Relaxed structures from a DFT study of these cases:
- a 2-atom Ta cluster on Si(111), with one CH3 on each top Si atom
- a single Ta adatom on Si(111), with one CH3 on each top Si atom
- a 3-atom Ta cluster on Si(111), with one CH3 on each top Si atom
- a 4-atom Ta cluster on Si(111), with one CH3 on each top Si atom
- a 5-atom Ta cluster on Si(111), with one CH3 on each top Si atom
- a 6-atom Ta cluster on Si(111), with one CH3 on each top Si atom

They can include metastable forms and reference structures, such as a clean host or a free molecule. Learned potentials proposed many of the starting structures, and made any amorphous part.

A slab (C9H36Si54Ta3, net moment 1 μB), relaxed in rev-vdW-DF2 with the first 27 atoms held:
102
Lattice="11.531 0 0 -5.7655 9.9861 0 0 0 29.4" pbc="T T F"
H 1.919 1.111 2
H 5.762 1.111 2
H 9.606 1.111 2
H -0.003 4.44 2
H 3.841 4.44 2
H 7.684 4.44 2
H -1.925 7.769 2
H 1.919 7.769 2
H 5.762 7.769 2
Si 1.919 1.111 3.496
Si 5.762 1.111 3.496
Si 9.606 1.111 3.496
Si -0.003 4.44 3.496
Si 3.841 4.44 3.496
Si 7.684 4.44 3.496
Si -1.925 7.769 3.496
Si 1.919 7.769 3.496
Si 5.762 7.769 3.496
Si 3.841 0.002 4.28
Si 7.684 0.002 4.28
Si 11.528 0.002 4.28
Si 1.919 3.33 4.28
Si 5.762 3.33 4.28
Si 9.606 3.33 4.28
Si -0.003 6.659 4.28
Si 3.841 6.659 4.28
Si 7.684 6.659 4.28
Si 3.84 0.002 6.636
Si 7.683 0.003 6.638
Si 11.527 0.001 6.636
Si 1.919 3.334 6.633
Si 5.764 3.33 6.638
Si 9.605 3.329 6.638
Si 0 6.656 6.633
Si 3.837 6.658 6.633
Si 7.685 6.659 6.636
Si 0.001 2.222 7.421
Si 3.839 2.224 7.423
Si 7.684 2.221 7.441
Si -1.922 5.549 7.423
Si 1.919 5.549 7.436
Si 5.759 5.552 7.421
Si -3.847 8.878 7.427
Si -0.004 8.874 7.421
Si 3.838 8.875 7.423
Si 0.003 2.225 9.776
Si 3.832 2.229 9.779
Si 7.684 2.221 9.806
Si 1.918 5.549 9.798
Si -1.913 5.552 9.779
Si 5.755 5.553 9.776
Si -3.847 8.878 9.784
Si -0.003 8.87 9.776
Si 3.836 8.867 9.778
Si 1.919 1.11 10.581
Si 5.747 1.105 10.551
Si 9.618 1.101 10.551
Si -0.003 4.436 10.591
Si 3.844 4.442 10.591
Si 7.686 4.457 10.552
Si -1.926 7.769 10.581
Si 1.915 7.77 10.591
Si 5.763 7.77 10.581
C 5.671 1.05 12.47
C 1.932 1.11 12.5
C 9.7 1.06 12.469
C -0.001 4.411 12.505
C 3.862 4.457 12.505
C 7.677 4.547 12.471
C -1.935 7.757 12.5
C 1.891 7.777 12.505
C 5.757 7.781 12.5
H 6.298 0.213 12.833
H 10.351 0.234 12.792
H 4.628 0.914 12.793
H 10.096 2.027 12.837
H 6.639 4.423 12.835
H 8.083 5.516 12.797
H 2.515 0.262 12.889
H 8.644 0.889 12.867
H 0.913 1.028 12.905
H 2.376 2.036 12.894
H 6.066 2.044 12.87
H 0.694 3.646 12.882
H 4.558 3.708 12.918
H 8.339 3.706 12.868
H -0.998 4.181 12.917
H 2.863 4.249 12.913
H 0.317 5.38 12.915
H 4.177 5.441 12.882
H -1.355 6.91 12.894
H 6.338 6.94 12.904
H 2.572 7.016 12.913
H 0.881 7.556 12.88
H -2.961 7.676 12.888
H 4.733 7.702 12.894
H -1.497 8.68 12.906
H 6.199 8.71 12.889
H 2.189 8.755 12.92
Ta 6.456 1.527 14.91
Ta 8.89 1.493 14.91
Ta 7.701 3.619 14.913

A slab (C9H36Si54Ta3, net moment 1 μB), relaxed in PBEsol with the first 27 atoms held:
102
Lattice="11.531 0 0 -5.7655 9.9861 0 0 0 29.4" pbc="T T F"
H 1.919 1.111 2
H 5.762 1.111 2
H 9.606 1.111 2
H -0.003 4.44 2
H 3.841 4.44 2
H 7.684 4.44 2
H -1.925 7.769 2
H 1.919 7.769 2
H 5.762 7.769 2
Si 1.919 1.111 3.496
Si 5.762 1.111 3.496
Si 9.606 1.111 3.496
Si -0.003 4.44 3.496
Si 3.841 4.44 3.496
Si 7.684 4.44 3.496
Si -1.925 7.769 3.496
Si 1.919 7.769 3.496
Si 5.762 7.769 3.496
Si 3.841 0.002 4.28
Si 7.684 0.002 4.28
Si 11.528 0.002 4.28
Si 1.919 3.33 4.28
Si 5.762 3.33 4.28
Si 9.606 3.33 4.28
Si -0.003 6.659 4.28
Si 3.841 6.659 4.28
Si 7.684 6.659 4.28
Si 0.001 0.02 6.625
Si 3.848 0.014 6.629
Si 7.683 0.019 6.646
Si -1.933 3.346 6.628
Si 5.763 3.343 6.626
Si 1.902 3.361 6.592
Si -3.846 6.676 6.621
Si -0.004 6.687 6.63
Si 3.846 6.682 6.624
Si 3.816 2.249 7.342
Si 0.002 2.249 7.375
Si 7.68 2.24 7.443
Si -1.926 5.571 7.399
Si 1.919 5.568 7.371
Si 5.766 5.565 7.396
Si -3.844 8.894 7.401
Si 3.849 8.9 7.416
Si 0 8.9 7.459
Si 0.023 2.254 9.708
Si 3.827 2.257 9.658
Si -1.919 5.575 9.746
Si 1.925 5.562 9.701
Si 5.755 5.577 9.738
Si -3.851 8.907 9.746
Si 7.702 2.273 9.826
Si 3.846 8.907 9.769
Si -0.007 8.885 9.851
Si 1.933 1.144 10.508
Si 9.644 1.136 10.542
Si 5.723 1.174 10.523
Si 0.011 4.471 10.508
Si 3.837 4.455 10.501
Si 5.766 7.791 10.541
Si 7.682 4.502 10.561
Si -1.951 7.782 10.564
Si 1.961 7.77 10.558
H 4.288 2.066 12.341
C 1.858 1.13 12.413
C 10.001 1.252 12.41
C 5.227 1.492 12.364
C 3.849 4.492 12.407
C 0.027 4.597 12.412
C 2.159 7.548 12.434
C 7.704 4.601 12.475
C 5.804 7.744 12.454
C -2.019 7.766 12.476
H 10.656 0.39 12.61
Ta 7.636 1.562 12.553
H 3.248 7.512 12.591
Ta 0.662 9.371 12.582
H -0.963 2.159 12.667
H -0.114 5.649 12.704
H 1.059 0.454 12.751
H 1.637 2.132 12.813
H 3.099 3.809 12.84
H 4.84 4.216 12.8
H 0.985 4.253 12.834
H 3.618 5.506 12.764
H 7.233 5.544 12.8
H 1.724 6.606 12.802
H 5.391 6.796 12.833
H -2.664 6.95 12.84
H 6.837 7.84 12.823
H 2.797 0.781 12.865
H -0.783 4.021 12.885
H 8.731 4.584 12.871
H 5.216 8.559 12.905
H -2.42 8.713 12.873
H 7.117 3.805 13.012
H -1.029 7.589 12.957
H 4.917 0.616 13.087
H 5.845 2.177 13.116
H 9.267 1.021 13.369
H 1.998 8.364 13.416
Ta 7.362 0.301 14.686

A slab (C9H36Si54Ta3, net moment 1 μB), relaxed in rev-vdW-DF2 with the first 27 atoms held:
102
Lattice="11.531 0 0 -5.7655 9.9861 0 0 0 29.4" pbc="T T F"
H 1.919 1.111 2
H 5.762 1.111 2
H 9.606 1.111 2
H -0.003 4.44 2
H 3.841 4.44 2
H 7.684 4.44 2
H -1.925 7.769 2
H 1.919 7.769 2
H 5.762 7.769 2
Si 1.919 1.111 3.496
Si 5.762 1.111 3.496
Si 9.606 1.111 3.496
Si -0.003 4.44 3.496
Si 3.841 4.44 3.496
Si 7.684 4.44 3.496
Si -1.925 7.769 3.496
Si 1.919 7.769 3.496
Si 5.762 7.769 3.496
Si 3.841 0.002 4.28
Si 7.684 0.002 4.28
Si 11.528 0.002 4.28
Si 1.919 3.33 4.28
Si 5.762 3.33 4.28
Si 9.606 3.33 4.28
Si -0.003 6.659 4.28
Si 3.841 6.659 4.28
Si 7.684 6.659 4.28
Si 11.526 -0.001 6.637
Si 1.904 3.335 6.605
Si 5.764 3.32 6.64
Si 9.596 3.322 6.64
Si -0.004 6.663 6.641
Si 3.841 6.661 6.636
Si 7.68 6.653 6.632
Si -1.919 9.976 6.641
Si 7.679 0.001 6.659
Si 0 2.224 7.404
Si 3.817 2.223 7.372
Si -1.929 5.546 7.417
Si 1.918 5.541 7.4
Si 5.76 5.542 7.42
Si -3.849 8.87 7.422
Si 3.843 8.877 7.444
Si 7.681 2.218 7.478
Si -0.002 8.872 7.482
Si 0.01 2.216 9.748
Si 3.818 2.22 9.699
Si 1.921 5.531 9.742
Si -1.925 5.54 9.771
Si 5.747 5.544 9.774
Si -3.861 8.869 9.777
Si 3.837 8.878 9.809
Si 7.687 2.231 9.882
Si -0.015 8.855 9.89
Si 0.002 4.434 10.548
Si 1.923 1.102 10.553
Si 5.713 1.131 10.57
Si 9.631 1.102 10.599
Si 3.833 4.415 10.551
Si 7.675 4.471 10.599
Si -1.96 7.742 10.598
Si 1.949 7.741 10.602
Si 5.756 7.755 10.589
C 5.259 1.381 12.438
C 1.877 1.028 12.47
C 10.051 1.166 12.471
H 4.31 1.932 12.462
C 3.868 4.385 12.468
C -0.01 4.527 12.463
C 7.684 4.566 12.519
C 2.18 7.392 12.477
C -2.036 7.686 12.517
C 5.789 7.691 12.516
H 10.707 0.299 12.606
H 3.269 7.305 12.586
Ta 7.642 1.47 12.718
H -0.899 2.058 12.736
Ta 0.676 9.285 12.708
H 1.088 0.34 12.796
H 4.849 4.055 12.837
H -0.125 5.57 12.788
H 1.728 6.441 12.784
H 2.816 0.652 12.89
H 1.667 2.009 12.92
H 3.105 3.706 12.876
H -0.847 3.966 12.897
H 0.922 4.136 12.899
H 8.695 4.454 12.935
H 3.675 5.378 12.888
H 7.295 5.537 12.854
H 5.461 6.706 12.877
H -2.701 6.881 12.857
H 6.804 7.867 12.899
H -2.405 8.627 12.946
H 7.023 3.818 13.011
H -1.054 7.465 12.982
H 5.128 8.438 12.976
H 4.93 0.489 13.152
H 5.846 2.087 13.206
H 9.364 0.939 13.424
H 2.025 8.115 13.43
Ta 7.371 0.193 14.844

A slab (C9H36Si54Ta4), relaxed in r2SCAN+rVV10 with the first 27 atoms held:
103
Lattice="11.531 0 0 -5.7655 9.9861 0 0 0 29.4" pbc="T T F"
H 1.919 1.111 2
H 5.762 1.111 2
H 9.606 1.111 2
H -0.003 4.44 2
H 3.841 4.44 2
H 7.684 4.44 2
H -1.925 7.769 2
H 1.919 7.769 2
H 5.762 7.769 2
Si 1.919 1.111 3.496
Si 5.762 1.111 3.496
Si 9.606 1.111 3.496
Si -0.003 4.44 3.496
Si 3.841 4.44 3.496
Si 7.684 4.44 3.496
Si -1.925 7.769 3.496
Si 1.919 7.769 3.496
Si 5.762 7.769 3.496
Si 3.841 0.002 4.28
Si 7.684 0.002 4.28
Si 11.528 0.002 4.28
Si 1.919 3.33 4.28
Si 5.762 3.33 4.28
Si 9.606 3.33 4.28
Si -0.003 6.659 4.28
Si 3.841 6.659 4.28
Si 7.684 6.659 4.28
Si 3.838 0.003 6.634
Si 7.68 -0.001 6.632
Si 11.525 0.003 6.635
Si 1.916 3.332 6.635
Si 5.758 3.331 6.634
Si 9.603 3.331 6.634
Si -0.003 6.663 6.631
Si 3.837 6.662 6.633
Si 7.682 6.662 6.634
Si -0.008 2.224 7.427
Si 3.834 2.223 7.426
Si 7.678 2.219 7.419
Si -1.925 5.554 7.417
Si 1.914 5.553 7.425
Si 5.756 5.553 7.423
Si -3.851 8.882 7.427
Si -0.009 8.881 7.43
Si 3.835 8.882 7.426
Si -0.008 2.226 9.781
Si 3.834 2.224 9.78
Si 7.676 2.213 9.77
Si -1.92 5.562 9.768
Si 1.912 5.56 9.779
Si 5.75 5.56 9.776
Si -3.851 8.885 9.781
Si -0.009 8.883 9.786
Si 3.833 8.884 9.78
Si 7.681 4.443 10.519
Si 1.91 1.117 10.58
Si 5.751 1.118 10.584
Si 9.599 1.118 10.578
Si -0.009 4.446 10.576
Si 3.829 4.446 10.569
Si -1.935 7.775 10.582
Si 1.912 7.776 10.585
Si 5.754 7.779 10.574
C 7.699 4.426 12.438
C 1.901 1.111 12.487
C 5.736 1.108 12.487
C 9.588 1.123 12.486
C -0.008 4.446 12.483
C 3.822 4.442 12.479
C -1.941 7.754 12.486
C 1.912 7.776 12.489
C 5.742 7.786 12.482
H 8.334 3.602 12.782
H 6.672 4.28 12.819
H 8.091 5.383 12.809
H 2.495 0.284 12.879
H 6.377 0.317 12.881
H 10.166 0.286 12.882
H 4.726 0.936 12.865
H 0.885 1.008 12.873
H 8.571 1.04 12.876
H 2.317 2.04 12.883
H 10.026 2.043 12.877
H 6.082 2.057 12.907
H 0.602 3.628 12.872
H 4.429 3.615 12.861
H -1.018 4.327 12.881
H 2.807 4.33 12.866
H 0.395 5.381 12.875
H 4.238 5.371 12.882
H -1.304 6.956 12.871
H 2.536 6.973 12.887
H 6.347 6.966 12.891
H -2.946 7.593 12.886
H 0.903 7.644 12.882
H 4.727 7.668 12.87
H -1.57 8.697 12.89
H 2.299 8.72 12.879
H 6.147 8.725 12.865
Ta 7.379 4.567 15.13
Ta 4.91 4.545 15.649
Ta 6.196 6.715 15.722
Ta 6.564 4.97 17.509

A slab (C9H36Si54Ta4), relaxed in r2SCAN+rVV10 with the first 27 atoms held:
103
Lattice="11.531 0 0 -5.7655 9.9861 0 0 0 29.4" pbc="T T F"
H 1.919 1.111 2
H 5.762 1.111 2
H 9.606 1.111 2
H -0.003 4.44 2
H 3.841 4.44 2
H 7.684 4.44 2
H -1.925 7.769 2
H 1.919 7.769 2
H 5.762 7.769 2
Si 1.919 1.111 3.496
Si 5.762 1.111 3.496
Si 9.606 1.111 3.496
Si -0.003 4.44 3.496
Si 3.841 4.44 3.496
Si 7.684 4.44 3.496
Si -1.925 7.769 3.496
Si 1.919 7.769 3.496
Si 5.762 7.769 3.496
Si 3.841 0.002 4.28
Si 7.684 0.002 4.28
Si 11.528 0.002 4.28
Si 1.919 3.33 4.28
Si 5.762 3.33 4.28
Si 9.606 3.33 4.28
Si -0.003 6.659 4.28
Si 3.841 6.659 4.28
Si 7.684 6.659 4.28
Si -0.004 0.005 6.63
Si 3.838 0.004 6.632
Si 7.682 0.003 6.633
Si 1.914 3.328 6.63
Si 5.76 3.332 6.633
Si 9.604 3.331 6.632
Si -0.007 6.66 6.633
Si 3.838 6.659 6.633
Si 7.681 6.66 6.633
Si -0.009 2.223 7.428
Si 3.834 2.224 7.424
Si 7.681 2.224 7.425
Si 1.913 5.547 7.419
Si -1.931 5.55 7.424
Si 5.757 5.552 7.426
Si -3.852 8.882 7.422
Si -0.008 8.881 7.423
Si 3.84 8.882 7.418
Si -0.007 2.225 9.783
Si 3.833 2.227 9.775
Si 7.682 2.227 9.777
Si 1.911 5.542 9.77
Si -1.931 5.551 9.776
Si 5.758 5.554 9.779
Si -3.854 8.889 9.774
Si -0.015 8.889 9.777
Si 3.846 8.89 9.768
Si 1.916 7.771 10.526
Si 1.913 1.118 10.582
Si 5.755 1.124 10.568
Si 9.598 1.117 10.581
Si -0.014 4.445 10.582
Si 3.835 4.446 10.577
Si 7.676 4.445 10.578
Si -1.939 7.773 10.561
Si 5.758 7.774 10.575
C 1.937 7.745 12.447
C 1.912 1.117 12.487
C 5.742 1.132 12.476
C 9.591 1.093 12.485
C -0.036 4.429 12.486
C 3.82 4.449 12.485
C 7.665 4.436 12.485
C -1.949 7.765 12.473
C 5.762 7.774 12.482
H -1.346 6.93 12.847
H 2.578 6.92 12.785
H 0.908 7.591 12.834
H 2.325 8.703 12.828
H 2.525 0.306 12.886
H 6.337 0.301 12.882
H 10.216 0.284 12.868
H 8.583 0.944 12.882
H 0.9 0.997 12.877
H 4.726 1.026 12.863
H 9.975 2.03 12.893
H 2.31 2.056 12.878
H 6.161 2.065 12.86
H 0.587 3.623 12.88
H 4.392 3.609 12.882
H 8.247 3.6 12.876
H -1.052 4.274 12.856
H 6.646 4.345 12.867
H 2.801 4.371 12.87
H 0.323 5.369 12.914
H 4.261 5.367 12.879
H 8.092 5.358 12.885
H 6.354 6.943 12.87
H -2.966 7.661 12.857
H 4.75 7.676 12.881
H -1.523 8.692 12.876
H 6.184 8.701 12.875
Ta 1.593 7.878 15.056
Ta -0.889 7.889 15.493
Ta 6.184 0.055 15.598
Ta 0.698 8.309 17.41

A slab (C9H36Si54Ta4), relaxed in r2SCAN+rVV10 with the first 27 atoms held:
103
Lattice="11.531 0 0 -5.7655 9.9861 0 0 0 29.4" pbc="T T F"
H 1.919 1.111 2
H 5.762 1.111 2
H 9.606 1.111 2
H -0.003 4.44 2
H 3.841 4.44 2
H 7.684 4.44 2
H -1.925 7.769 2
H 1.919 7.769 2
H 5.762 7.769 2
Si 1.919 1.111 3.496
Si 5.762 1.111 3.496
Si 9.606 1.111 3.496
Si -0.003 4.44 3.496
Si 3.841 4.44 3.496
Si 7.684 4.44 3.496
Si -1.925 7.769 3.496
Si 1.919 7.769 3.496
Si 5.762 7.769 3.496
Si 3.841 0.002 4.28
Si 7.684 0.002 4.28
Si 11.528 0.002 4.28
Si 1.919 3.33 4.28
Si 5.762 3.33 4.28
Si 9.606 3.33 4.28
Si -0.003 6.659 4.28
Si 3.841 6.659 4.28
Si 7.684 6.659 4.28
Si -0.004 0.004 6.625
Si 7.68 0.003 6.628
Si 1.92 3.337 6.632
Si 5.764 3.33 6.628
Si 9.606 3.329 6.63
Si -3.845 6.659 6.627
Si 0.001 6.655 6.632
Si 3.842 6.661 6.633
Si -1.935 9.984 6.618
Si 0 2.222 7.412
Si 3.84 2.214 7.396
Si 7.685 2.22 7.417
Si -1.925 5.549 7.413
Si 1.926 5.554 7.439
Si 5.766 5.55 7.412
Si -3.853 8.877 7.413
Si -0.015 8.879 7.395
Si 3.84 8.884 7.407
Si 3.839 2.199 9.738
Si -0.023 8.882 9.736
Si -0.002 2.214 9.761
Si 7.686 2.22 9.768
Si -1.932 5.554 9.763
Si 1.929 5.554 9.805
Si 5.772 5.55 9.761
Si -3.852 8.877 9.763
Si 3.846 8.889 9.753
Si 5.763 1.106 10.546
Si -0.01 4.436 10.533
Si 3.865 4.407 10.526
Si 1.905 7.804 10.518
Si 1.92 1.108 10.557
Si 9.608 1.115 10.566
Si 7.687 4.437 10.566
Si -1.933 7.77 10.558
Si 5.755 7.77 10.552
C 3.988 4.293 12.428
C 1.808 7.988 12.404
C 1.952 1.103 12.46
C 5.762 1.086 12.455
C 9.644 1.139 12.472
C 0.003 4.421 12.451
C 7.69 4.432 12.474
C -1.993 7.755 12.459
C 5.709 7.791 12.459
H 5.028 4.12 12.71
H 1.545 9.018 12.651
H 5.233 0.212 12.84
H 2.965 0.93 12.828
H 6.781 1.065 12.847
H 10.67 1.098 12.843
H 3.347 3.481 12.791
H 1.064 4.28 12.766
H 3.665 5.278 12.844
H -0.36 5.391 12.833
H -2.676 6.98 12.81
H 5.012 7.022 12.831
H 1.027 7.303 12.781
H -2.351 8.71 12.848
H 5.358 8.759 12.826
H 1.315 0.314 12.864
H 9.109 0.293 12.908
H 5.276 1.973 12.857
H 1.61 2.051 12.885
H 9.189 2.054 12.857
H -0.614 3.615 12.853
H 7.178 3.551 12.867
H 8.709 4.423 12.866
H 7.187 5.312 12.881
H -1.022 7.555 12.919
H 6.691 7.595 12.893
H 2.784 7.739 12.875
Ta 0.895 5.004 14.879
Ta 1.941 7.175 14.95
Ta 3.296 4.849 14.975
Ta 4.301 6.995 15.362

A slab (C9H36Si54Ta4), relaxed in r2SCAN+rVV10 with the first 27 atoms held:
103
Lattice="11.531 0 0 -5.7655 9.9861 0 0 0 29.4" pbc="T T F"
H 1.919 1.111 2
H 5.762 1.111 2
H 9.606 1.111 2
H -0.003 4.44 2
H 3.841 4.44 2
H 7.684 4.44 2
H -1.925 7.769 2
H 1.919 7.769 2
H 5.762 7.769 2
Si 1.919 1.111 3.496
Si 5.762 1.111 3.496
Si 9.606 1.111 3.496
Si -0.003 4.44 3.496
Si 3.841 4.44 3.496
Si 7.684 4.44 3.496
Si -1.925 7.769 3.496
Si 1.919 7.769 3.496
Si 5.762 7.769 3.496
Si 3.841 0.002 4.28
Si 7.684 0.002 4.28
Si 11.528 0.002 4.28
Si 1.919 3.33 4.28
Si 5.762 3.33 4.28
Si 9.606 3.33 4.28
Si -0.003 6.659 4.28
Si 3.841 6.659 4.28
Si 7.684 6.659 4.28
Si 7.682 0 6.625
Si 11.526 0.002 6.632
Si 1.918 3.333 6.628
Si 5.771 3.325 6.617
Si 9.605 3.333 6.626
Si -3.846 6.664 6.632
Si -0.003 6.66 6.63
Si 3.841 6.655 6.628
Si -1.931 9.985 6.632
Si -0.006 2.224 7.408
Si 3.848 2.224 7.393
Si 7.688 2.217 7.412
Si 5.766 5.539 7.397
Si -1.925 5.551 7.414
Si 1.919 5.551 7.417
Si -3.854 8.881 7.437
Si -0.006 8.88 7.412
Si 3.836 8.876 7.406
Si 3.863 2.23 9.733
Si 5.768 5.529 9.739
Si -0.01 2.231 9.756
Si 7.687 2.219 9.762
Si -1.925 5.544 9.764
Si 1.918 5.551 9.768
Si -3.854 8.883 9.803
Si 0.002 8.881 9.762
Si 3.83 8.877 9.753
Si 1.936 1.149 10.514
Si 9.608 1.105 10.547
Si 3.843 4.44 10.549
Si 5.74 7.74 10.519
Si -1.918 7.766 10.541
Si 5.765 1.112 10.557
Si -0.002 4.444 10.566
Si 7.688 4.434 10.56
Si 1.915 7.768 10.566
C 1.978 1.317 12.415
C 5.633 7.566 12.406
C 5.752 1.14 12.46
C 9.618 1.063 12.456
C 3.858 4.445 12.458
C 7.729 4.392 12.461
C 0.003 4.452 12.473
C -1.917 7.79 12.459
C 1.879 7.789 12.471
H 1.591 2.298 12.695
H 4.884 6.813 12.657
H 8.969 0.267 12.831
H 1.3 0.526 12.823
H 10.644 0.86 12.814
H 3.004 1.182 12.774
H 5.394 2.103 12.83
H 8.745 4.204 12.814
H 4.879 4.416 12.844
H 3.374 5.342 12.85
H -2.558 6.984 12.847
H 6.619 7.253 12.791
H 1.416 8.706 12.841
H -2.338 8.77 12.775
H 5.106 0.367 12.883
H 6.755 0.987 12.862
H 9.288 2.011 12.885
H -0.512 3.581 12.886
H 3.325 3.583 12.86
H 7.092 3.596 12.851
H 1.023 4.443 12.863
H -0.49 5.344 12.862
H 7.401 5.33 12.916
H 1.299 6.948 12.857
H -0.909 7.677 12.865
H 2.878 7.733 12.906
H 5.341 8.538 12.867
Ta 6.188 8.168 14.949
Ta -2.941 8.349 14.95
Ta 1.76 0.519 14.959
Ta 10.915 0.326 15.262

A slab (C9H36Si54Ta4), relaxed in r2SCAN+rVV10 with the first 27 atoms held:
103
Lattice="11.531 0 0 -5.7655 9.9861 0 0 0 29.4" pbc="T T F"
H 1.919 1.111 2
H 5.762 1.111 2
H 9.606 1.111 2
H -0.003 4.44 2
H 3.841 4.44 2
H 7.684 4.44 2
H -1.925 7.769 2
H 1.919 7.769 2
H 5.762 7.769 2
Si 1.919 1.111 3.496
Si 5.762 1.111 3.496
Si 9.606 1.111 3.496
Si -0.003 4.44 3.496
Si 3.841 4.44 3.496
Si 7.684 4.44 3.496
Si -1.925 7.769 3.496
Si 1.919 7.769 3.496
Si 5.762 7.769 3.496
Si 3.841 0.002 4.28
Si 7.684 0.002 4.28
Si 11.528 0.002 4.28
Si 1.919 3.33 4.28
Si 5.762 3.33 4.28
Si 9.606 3.33 4.28
Si -0.003 6.659 4.28
Si 3.841 6.659 4.28
Si 7.684 6.659 4.28
Si -0.004 0.004 6.626
Si 3.84 0.003 6.629
Si 7.685 0.001 6.629
Si 1.916 3.329 6.627
Si 5.763 3.33 6.629
Si 9.608 3.329 6.626
Si -0.004 6.659 6.629
Si 3.84 6.659 6.629
Si 7.683 6.66 6.629
Si -0.003 2.221 7.417
Si 3.838 2.223 7.409
Si 7.686 2.221 7.41
Si -1.926 5.547 7.408
Si 1.918 5.547 7.41
Si 5.762 5.55 7.413
Si -3.849 8.881 7.409
Si -0.003 8.878 7.414
Si 3.843 8.879 7.409
Si -0.003 2.221 9.769
Si 3.835 2.225 9.758
Si 7.692 2.223 9.758
Si -1.925 5.542 9.756
Si 1.917 5.544 9.759
Si 5.762 5.55 9.764
Si -3.853 8.884 9.758
Si -0.002 8.878 9.766
Si 3.846 8.882 9.758
Si 5.763 1.12 10.529
Si -1.933 7.765 10.524
Si 1.926 7.764 10.533
Si 1.92 1.113 10.56
Si 9.607 1.11 10.56
Si -0.005 4.441 10.56
Si 3.84 4.442 10.554
Si 7.682 4.44 10.554
Si 5.763 7.768 10.554
C 5.761 1.142 12.445
C -1.955 7.752 12.441
C 1.946 7.755 12.447
C 1.927 1.127 12.465
C 9.612 1.097 12.465
C -0.021 4.445 12.465
C 3.834 4.449 12.462
C 7.678 4.43 12.462
C 5.773 7.769 12.462
H 6.382 0.322 12.842
H 10.249 0.295 12.844
H 4.739 1.012 12.819
H 2.297 2.081 12.844
H 6.16 2.091 12.815
H -1.033 4.295 12.844
H 6.662 4.338 12.849
H -1.332 6.932 12.818
H 2.564 6.932 12.817
H 6.356 6.931 12.85
H -2.979 7.624 12.805
H 0.926 7.63 12.847
H -1.557 8.705 12.834
H 2.348 8.699 12.829
H 2.567 0.342 12.878
H 8.611 0.941 12.874
H 0.921 0.98 12.863
H 9.993 2.039 12.863
H 0.605 3.645 12.865
H 4.417 3.617 12.861
H 8.264 3.595 12.852
H 2.818 4.362 12.852
H 0.345 5.391 12.873
H 4.265 5.374 12.85
H 8.104 5.351 12.862
H 4.76 7.682 12.861
H 6.207 8.691 12.854
Ta -1.325 8.137 15.231
Ta 5.678 0.345 15.279
Ta 1.192 8.161 15.345
Ta -0.161 8.884 17.362

A slab (C9H36Si54Ta4), relaxed in r2SCAN+rVV10 with the first 27 atoms held:
103
Lattice="11.531 0 0 -5.7655 9.9861 0 0 0 29.4" pbc="T T F"
H 1.919 1.111 2
H 5.762 1.111 2
H 9.606 1.111 2
H -0.003 4.44 2
H 3.841 4.44 2
H 7.684 4.44 2
H -1.925 7.769 2
H 1.919 7.769 2
H 5.762 7.769 2
Si 1.919 1.111 3.496
Si 5.762 1.111 3.496
Si 9.606 1.111 3.496
Si -0.003 4.44 3.496
Si 3.841 4.44 3.496
Si 7.684 4.44 3.496
Si -1.925 7.769 3.496
Si 1.919 7.769 3.496
Si 5.762 7.769 3.496
Si 3.841 0.002 4.28
Si 7.684 0.002 4.28
Si 11.528 0.002 4.28
Si 1.919 3.33 4.28
Si 5.762 3.33 4.28
Si 9.606 3.33 4.28
Si -0.003 6.659 4.28
Si 3.841 6.659 4.28
Si 7.684 6.659 4.28
Si -0.001 0.005 6.626
Si 3.841 0.003 6.629
Si 7.686 0.002 6.629
Si 1.917 3.329 6.627
Si 5.763 3.331 6.629
Si 9.608 3.329 6.628
Si -0.004 6.659 6.63
Si 3.841 6.658 6.629
Si 7.685 6.66 6.629
Si -0.003 2.221 7.417
Si 3.84 2.223 7.411
Si 7.686 2.221 7.413
Si -1.925 5.548 7.411
Si 1.918 5.546 7.409
Si 5.763 5.55 7.414
Si -3.847 8.88 7.41
Si -0.003 8.879 7.413
Si 3.845 8.88 7.407
Si -0.005 2.221 9.77
Si 3.835 2.223 9.76
Si 7.686 2.222 9.762
Si -1.928 5.545 9.76
Si 1.915 5.539 9.757
Si 5.761 5.549 9.764
Si -3.853 8.884 9.759
Si -0.009 8.883 9.765
Si 3.848 8.884 9.754
Si 5.76 1.12 10.544
Si -1.934 7.767 10.535
Si 1.923 7.766 10.511
Si 1.918 1.113 10.561
Si 9.603 1.111 10.561
Si -0.008 4.44 10.561
Si 3.84 4.441 10.555
Si 7.682 4.439 10.556
Si 5.763 7.768 10.554
C -1.934 7.755 12.45
C 1.957 7.757 12.43
C 1.938 1.121 12.466
C 5.761 1.143 12.454
C 9.616 1.094 12.465
C -0.013 4.433 12.465
C 7.686 4.436 12.463
C 3.842 4.455 12.463
C 5.785 7.774 12.461
H 10.265 0.301 12.84
H 4.748 1.02 12.848
H 2.319 2.071 12.844
H 6.165 2.088 12.823
H 4.276 5.381 12.845
H -1.311 6.929 12.813
H 6.38 6.943 12.845
H 2.616 6.956 12.781
H -2.949 7.628 12.837
H 0.936 7.586 12.826
H 2.325 8.726 12.796
H 6.217 8.7 12.844
H 2.577 0.329 12.863
H 6.378 0.327 12.86
H 8.619 0.926 12.88
H 0.936 0.979 12.873
H 9.988 2.04 12.862
H 0.628 3.64 12.855
H 4.43 3.625 12.86
H 8.28 3.605 12.851
H -1.02 4.262 12.85
H 6.674 4.338 12.859
H 2.83 4.367 12.862
H 0.338 5.381 12.883
H 8.111 5.362 12.856
H 4.779 7.681 12.873
H -1.525 8.693 12.851
Ta 1.476 7.984 15.113
Ta -1.032 7.929 15.366
Ta 5.968 0.137 15.513
Ta 0.411 8.435 17.384
